Relaxed structures: Im-3m Nb(100) on P63/mmc InGaO3(10-12)

4 cells of Nb(100) on 1 of InGaO3(10-12), with [001] along [1-210]; the film is strained by +1.2% and +0.8% in the plane and −1.1% along its normal. The learned potential PET-MAD placed the film on the substrate, for up to three pairs of terminations. DFT then relaxed up to 6 Å on each side of the interface, with the rest of the substrate held and the rest of the film rigid, and the same atoms of each slab alone.

The interface (Ga14In14Nb28O42), relaxed in r2SCAN+rVV10:
98
Lattice="3.3215 0 0 0 13.3323 0 0 0 43.2" pbc="T T F"
O 1.643 6.358 7.09
O 1.664 2.352 7.375
O 3.318 10.963 7.862
Ga 0.003 2.117 8.036
In 3.307 5.934 8.134
In 1.659 12.188 8.515
O 3.321 0.28 8.689
Ga 0 9.484 8.982
O 3.319 7.758 9.556
O 0.001 3.117 9.676
O 1.665 5.364 9.654
O 1.662 10.02 9.739
Ga 1.662 3.62 10.476
O 1.662 12.451 10.663
In 1.659 7.049 10.926
In 0.001 0.505 10.957
O 1.663 1.823 11.366
Ga 1.661 10.677 11.518
O 0 6.609 12.248
O 1.661 8.874 12.212
O 1.66 4.423 12.254
O 0.001 11.049 12.311
O 0 0.339 13.142
Ga 0 4.827 13.121
In 1.661 1.701 13.553
In 0 8.367 13.553
O 0 3.063 13.965
Ga 0 11.907 13.986
O 0 10.143 14.83
O 0 5.655 14.851
O 1.661 7.832 14.872
O 1.661 12.321 14.851
O 1.661 1.58 15.737
Ga 1.661 6.069 15.716
In 0 2.942 16.148
In 1.661 9.608 16.148
O 1.661 4.305 16.56
Ga 1.661 13.148 16.581
O 0 0.23 17.446
O 1.661 6.896 17.446
O 1.661 11.385 17.425
O 0 9.074 17.467
O 0 2.821 18.332
Ga 0 7.31 18.311
In 1.661 4.184 18.743
In 0 10.85 18.743
Ga 0 1.057 19.176
O 0 5.546 19.154
O 1.661 1.456 19.995
O 3.321 8.137 20.036
O 1.661 10.334 20.119
O 3.321 12.619 20.068
O 1.66 4.068 20.899
Ga 1.66 8.547 20.899
In 3.321 5.447 21.294
In 1.66 12.134 21.422
Ga 1.661 2.289 21.679
O 1.66 6.8 21.763
O 0 2.668 22.512
O 1.661 0.573 22.608
O 1.659 9.294 22.683
O 3.321 11.624 22.84
O 3.319 5.242 23.412
Ga 3.319 9.89 23.443
In 1.659 6.591 23.962
In 3.321 0.47 24.112
Ga 3.318 3.481 24.21
O 1.658 3.862 25.011
O 3.317 8.96 25.027
O 0 11.373 25.95
Nb 1.652 1.995 26.324
Nb 1.656 8.408 26.316
Nb 1.661 12.258 26.488
Nb 1.656 5.225 26.649
Nb 3.315 10.411 28.019
Nb 3.316 3.723 28.137
Nb 3.316 7.042 28.118
Nb 3.313 0.548 28.181
Nb 1.654 2.163 29.726
Nb 1.655 5.492 29.727
Nb 1.655 8.82 29.66
Nb 1.655 12.126 29.663
Nb 3.316 0.552 31.329
Nb 3.316 3.885 31.329
Nb 3.316 7.218 31.329
Nb 3.316 10.551 31.329
Nb 1.656 2.22 32.975
Nb 1.656 5.553 32.975
Nb 1.656 8.886 32.975
Nb 1.656 12.219 32.975
Nb 3.314 0.55 34.626
Nb 3.314 3.883 34.626
Nb 3.314 7.216 34.626
Nb 3.314 10.549 34.626
Nb 1.651 2.213 36.065
Nb 1.651 5.546 36.065
Nb 1.651 8.879 36.065
Nb 1.651 12.212 36.065

The strained slab of Im-3m Nb(100) alone (Nb28), relaxed in r2SCAN+rVV10:
28
Lattice="3.3215 0 0 0 13.3323 0 0 0 23.04" pbc="T T F"
Nb 1.663 2.056 6.817
Nb 1.663 5.389 6.817
Nb 1.663 8.722 6.817
Nb 1.663 12.055 6.817
Nb 0.003 0.392 8.225
Nb 0.003 3.725 8.225
Nb 0.003 7.058 8.225
Nb 0.003 10.391 8.225
Nb 1.665 2.06 9.88
Nb 1.665 5.393 9.88
Nb 1.665 8.726 9.88
Nb 1.665 12.059 9.88
Nb 0.006 0.394 11.517
Nb 0.006 3.727 11.517
Nb 0.006 7.061 11.517
Nb 0.006 10.394 11.517
Nb 1.668 2.062 13.163
Nb 1.668 5.395 13.163
Nb 1.668 8.728 13.163
Nb 1.668 12.061 13.163
Nb 0.004 0.392 14.813
Nb 0.004 3.725 14.813
Nb 0.004 7.058 14.813
Nb 0.004 10.391 14.813
Nb 1.663 2.055 16.252
Nb 1.663 5.388 16.252
Nb 1.663 8.721 16.252
Nb 1.663 12.054 16.252
